Relaxed structures: Fm-3m Rb2O(110) on Fd-3m Si(111)

4 cells of Rb2O(110) on 10 of Si(111), with [001] along [1-21]; the film is strained by +1.2% and −0.8% in the plane and −0.6% along its normal. The learned potential PET-MAD placed the film on the substrate, for up to three pairs of terminations. DFT then relaxed up to 6 Å on each side of the interface, with the rest of the substrate held and the rest of the film rigid, and the same atoms of each slab alone.

The interface (10 H, 32 O, 64 Rb and 160 Si atoms), relaxed in r2SCAN+rVV10:
266
Lattice="0 6.6516 0 -19.2015 0 0 0 0 57.6" pbc="T T F"
H -19.19 0.006 7.041
H -15.35 0.006 7.041
H -11.509 0.006 7.041
H -7.669 0.006 7.041
H -3.829 0.006 7.041
H -17.27 3.332 7.041
H -13.429 3.332 7.041
H -9.589 3.332 7.041
H -5.749 3.332 7.041
H -1.909 3.332 7.041
Si -19.193 0.004 8.535
Si -15.352 0.004 8.535
Si -11.512 0.004 8.535
Si -7.672 0.004 8.535
Si -3.832 0.004 8.535
Si -17.273 3.33 8.535
Si -13.432 3.33 8.535
Si -9.592 3.33 8.535
Si -5.752 3.33 8.535
Si -1.911 3.33 8.535
Si -17.274 1.111 9.291
Si -13.433 1.111 9.291
Si -9.593 1.111 9.291
Si -5.753 1.111 9.291
Si -1.913 1.111 9.291
Si -19.194 4.437 9.291
Si -15.354 4.437 9.291
Si -11.513 4.437 9.291
Si -7.673 4.437 9.291
Si -3.833 4.437 9.291
Si -17.272 1.112 11.64
Si -13.432 1.112 11.64
Si -9.591 1.112 11.64
Si -5.751 1.112 11.64
Si -1.911 1.112 11.64
Si -19.192 4.438 11.64
Si -15.352 4.438 11.64
Si -11.512 4.438 11.64
Si -7.671 4.438 11.64
Si -3.831 4.438 11.64
Si -19.192 2.22 12.42
Si -15.352 2.22 12.42
Si -11.511 2.22 12.42
Si -7.671 2.22 12.42
Si -3.831 2.22 12.42
Si -17.272 5.546 12.42
Si -13.431 5.546 12.42
Si -9.591 5.546 12.42
Si -5.751 5.546 12.42
Si -1.911 5.546 12.42
Si -15.361 2.217 14.767
Si -11.521 2.217 14.767
Si -7.681 2.217 14.767
Si -3.84 2.217 14.767
Si 0 2.217 14.767
Si -17.281 5.543 14.767
Si -13.441 5.543 14.767
Si -9.601 5.543 14.767
Si -5.76 5.543 14.767
Si -1.92 5.543 14.767
Si -15.361 0 15.55
Si -11.521 0 15.55
Si -7.681 0 15.55
Si -3.84 0 15.55
Si 0 0 15.55
Si -17.281 3.326 15.55
Si -13.441 3.326 15.55
Si -9.601 3.326 15.55
Si -5.76 3.326 15.55
Si -1.92 3.326 15.55
Si -15.361 0 17.902
Si -11.521 0 17.902
Si -7.681 0 17.902
Si -3.84 0 17.902
Si 0 0 17.902
Si -17.281 3.326 17.902
Si -13.441 3.326 17.902
Si -9.601 3.326 17.902
Si -5.76 3.326 17.902
Si -1.92 3.326 17.902
Si -17.281 1.109 18.686
Si -13.441 1.109 18.686
Si -9.601 1.109 18.686
Si -5.76 1.109 18.686
Si -1.92 1.109 18.686
Si -15.361 4.434 18.686
Si -11.521 4.434 18.686
Si -7.681 4.434 18.686
Si -3.84 4.434 18.686
Si 0 4.434 18.686
Si -17.281 1.109 21.038
Si -13.441 1.109 21.038
Si -9.601 1.109 21.038
Si -5.76 1.109 21.038
Si -1.92 1.109 21.038
Si -15.361 4.434 21.038
Si -11.521 4.434 21.038
Si -7.681 4.434 21.038
Si -3.84 4.434 21.038
Si 0 4.434 21.038
Si -15.361 2.217 21.822
Si -11.521 2.217 21.822
Si -7.681 2.217 21.822
Si -3.84 2.217 21.822
Si 0 2.217 21.822
Si -17.281 5.543 21.822
Si -13.441 5.543 21.822
Si -9.601 5.543 21.822
Si -5.76 5.543 21.822
Si -1.92 5.543 21.822
Si -15.361 2.217 24.173
Si -11.521 2.217 24.173
Si -7.681 2.217 24.173
Si -3.84 2.217 24.173
Si 0 2.217 24.173
Si -17.281 5.543 24.173
Si -13.441 5.543 24.173
Si -9.601 5.543 24.173
Si -5.76 5.543 24.173
Si -1.92 5.543 24.173
Si -15.361 0 24.957
Si -11.521 0 24.957
Si -7.681 0 24.957
Si -3.84 0 24.957
Si 0 0 24.957
Si -17.281 3.326 24.957
Si -13.441 3.326 24.957
Si -9.601 3.326 24.957
Si -5.76 3.326 24.957
Si -1.92 3.326 24.957
Si -15.363 0.012 27.321
Si -7.686 0.009 27.304
Si -3.837 0.01 27.304
Si -17.293 3.333 27.302
Si -13.431 3.333 27.302
Si -9.574 3.309 27.325
Si -1.949 3.309 27.325
Si -11.523 6.647 27.301
Si 0.001 6.647 27.302
Si -5.761 3.336 27.373
Si -17.291 1.116 28.081
Si -13.434 1.115 28.079
Si -9.61 1.083 28.099
Si -5.762 1.089 28.121
Si -1.912 1.083 28.1
Si -15.362 4.44 28.074
Si -11.502 4.428 28.064
Si -0.021 4.428 28.065
Si -7.688 4.475 28.148
Si -3.834 4.477 28.147
Si -9.657 1.078 30.449
Si -17.32 1.22 30.437
Si -13.405 1.218 30.435
Si -11.503 4.321 30.43
Si -0.019 4.321 30.431
Si -5.763 1.043 30.508
Si -1.862 1.081 30.451
Si -15.363 4.324 30.478
Si -7.744 4.496 30.527
Si -3.779 4.499 30.526
Si -17.287 5.56 30.649
Si -13.438 5.558 30.648
Si -7.7 2.215 30.997
Si -3.824 2.216 30.984
Si -15.361 2.143 31.414
Si -11.465 2.189 31.437
Si -0.057 2.191 31.446
Si -9.772 5.553 31.424
Si -1.75 5.555 31.423
Si -5.762 5.476 31.467
O -5.759 5.447 33.133
O -9.951 5.551 33.06
O -1.571 5.552 33.058
Rb -7.92 0.529 33.707
Rb -3.602 0.53 33.697
Rb -17.348 3.847 33.665
Rb -13.366 3.831 33.666
Rb -17.42 0.48 33.797
Rb -13.271 0.463 33.792
Rb -8.03 3.824 33.797
Rb -3.483 3.82 33.794
O -15.351 5.488 34.517
Rb -10.527 0.501 35.949
Rb -0.987 0.525 35.946
Rb -10.621 3.766 36.001
Rb -0.874 3.789 35.983
O -17.96 2.121 36.23
O -12.745 2.108 36.233
O -8.043 2.113 36.19
O -3.466 2.116 36.185
Rb -5.754 3.751 36.244
Rb -5.752 0.469 36.26
Rb -15.35 0.55 36.407
Rb -15.353 3.724 36.371
Rb -17.753 0.442 38.521
Rb -12.953 0.442 38.521
Rb -8.152 0.442 38.521
Rb -3.352 0.442 38.521
Rb -17.753 3.768 38.521
Rb -12.953 3.768 38.521
Rb -8.152 3.768 38.521
Rb -3.352 3.768 38.521
O -15.353 5.431 38.521
O -10.553 5.431 38.521
O -5.752 5.431 38.521
O -0.952 5.431 38.521
Rb -15.353 0.442 40.877
Rb -10.553 0.442 40.877
Rb -5.752 0.442 40.877
Rb -0.952 0.442 40.877
O -17.753 2.105 40.877
O -12.953 2.105 40.877
O -8.152 2.105 40.877
O -3.352 2.105 40.877
Rb -15.353 3.768 40.877
Rb -10.553 3.768 40.877
Rb -5.752 3.768 40.877
Rb -0.952 3.768 40.877
Rb -17.753 0.442 43.233
Rb -12.953 0.442 43.233
Rb -8.152 0.442 43.233
Rb -3.352 0.442 43.233
Rb -17.753 3.768 43.233
Rb -12.953 3.768 43.233
Rb -8.152 3.768 43.233
Rb -3.352 3.768 43.233
O -15.353 5.431 43.233
O -10.553 5.431 43.233
O -5.752 5.431 43.233
O -0.952 5.431 43.233
Rb -15.353 0.442 45.59
Rb -10.553 0.442 45.59
Rb -5.752 0.442 45.59
Rb -0.952 0.442 45.59
O -17.753 2.105 45.59
O -12.953 2.105 45.59
O -8.152 2.105 45.59
O -3.352 2.105 45.59
Rb -15.353 3.768 45.59
Rb -10.553 3.768 45.59
Rb -5.752 3.768 45.59
Rb -0.952 3.768 45.59
Rb -17.753 0.424 47.942
Rb -12.953 0.424 47.942
Rb -8.152 0.424 47.942
Rb -3.352 0.424 47.942
Rb -17.756 3.785 47.946
Rb -12.956 3.785 47.946
Rb -8.155 3.785 47.946
Rb -3.355 3.785 47.946
O -15.358 5.431 48.124
O -10.558 5.431 48.124
O -5.758 5.431 48.124
O -0.957 5.431 48.124
O -17.759 2.104 50.073
O -12.958 2.104 50.073
O -8.158 2.104 50.073
O -3.358 2.104 50.073
Rb -15.349 0.509 50.425
Rb -10.548 0.509 50.425
Rb -5.748 0.509 50.425
Rb -0.948 0.509 50.425
Rb -15.357 3.702 50.424
Rb -10.556 3.702 50.424
Rb -5.756 3.702 50.424
Rb -0.955 3.702 50.424

The strained slab of Fm-3m Rb2O(110) alone (32 O and 64 Rb atoms), relaxed in r2SCAN+rVV10:
96
Lattice="0 6.6516 0 -19.2015 0 0 0 0 30.24" pbc="T T F"
Rb -17.745 0.38 6.798
Rb -12.944 0.38 6.798
Rb -8.144 0.38 6.798
Rb -3.344 0.38 6.798
Rb -17.738 3.84 6.798
Rb -12.938 3.84 6.798
Rb -8.137 3.84 6.798
Rb -3.337 3.84 6.798
O -15.343 5.435 7.114
O -10.543 5.435 7.114
O -5.742 5.435 7.114
O -0.942 5.435 7.114
O -17.741 2.109 9.083
O -12.94 2.109 9.083
O -8.14 2.109 9.083
O -3.34 2.109 9.083
Rb -15.341 0.468 9.245
Rb -10.541 0.468 9.245
Rb -5.74 0.468 9.245
Rb -0.94 0.468 9.245
Rb -15.34 3.75 9.245
Rb -10.54 3.75 9.245
Rb -5.739 3.75 9.245
Rb -0.939 3.75 9.245
Rb -17.74 0.445 11.585
Rb -12.94 0.445 11.585
Rb -8.14 0.445 11.585
Rb -3.339 0.445 11.585
Rb -17.74 3.771 11.585
Rb -12.94 3.771 11.585
Rb -8.14 3.771 11.585
Rb -3.339 3.771 11.585
O -15.34 5.434 11.585
O -10.54 5.434 11.585
O -5.739 5.434 11.585
O -0.939 5.434 11.585
Rb -15.34 0.445 13.942
Rb -10.54 0.445 13.942
Rb -5.739 0.445 13.942
Rb -0.939 0.445 13.942
O -17.74 2.108 13.942
O -12.94 2.108 13.942
O -8.14 2.108 13.942
O -3.339 2.108 13.942
Rb -15.34 3.771 13.942
Rb -10.54 3.771 13.942
Rb -5.739 3.771 13.942
Rb -0.939 3.771 13.942
Rb -17.74 0.445 16.298
Rb -12.94 0.445 16.298
Rb -8.14 0.445 16.298
Rb -3.339 0.445 16.298
Rb -17.74 3.771 16.298
Rb -12.94 3.771 16.298
Rb -8.14 3.771 16.298
Rb -3.339 3.771 16.298
O -15.34 5.434 16.298
O -10.54 5.434 16.298
O -5.739 5.434 16.298
O -0.939 5.434 16.298
Rb -15.34 0.445 18.654
Rb -10.54 0.445 18.654
Rb -5.739 0.445 18.654
Rb -0.939 0.445 18.654
O -17.74 2.108 18.654
O -12.94 2.108 18.654
O -8.14 2.108 18.654
O -3.339 2.108 18.654
Rb -15.34 3.771 18.654
Rb -10.54 3.771 18.654
Rb -5.739 3.771 18.654
Rb -0.939 3.771 18.654
Rb -17.74 0.427 21.007
Rb -12.94 0.427 21.007
Rb -8.139 0.427 21.007
Rb -3.339 0.427 21.007
Rb -17.744 3.788 21.011
Rb -12.943 3.788 21.011
Rb -8.143 3.788 21.011
Rb -3.342 3.788 21.011
O -15.346 5.434 21.189
O -10.545 5.434 21.189
O -5.745 5.434 21.189
O -0.945 5.434 21.189
O -17.746 2.107 23.137
O -12.946 2.107 23.137
O -8.145 2.107 23.137
O -3.345 2.107 23.137
Rb -15.336 0.512 23.49
Rb -10.536 0.512 23.49
Rb -5.735 0.512 23.49
Rb -0.935 0.512 23.49
Rb -15.344 3.705 23.488
Rb -10.544 3.705 23.488
Rb -5.743 3.705 23.488
Rb -0.943 3.705 23.488
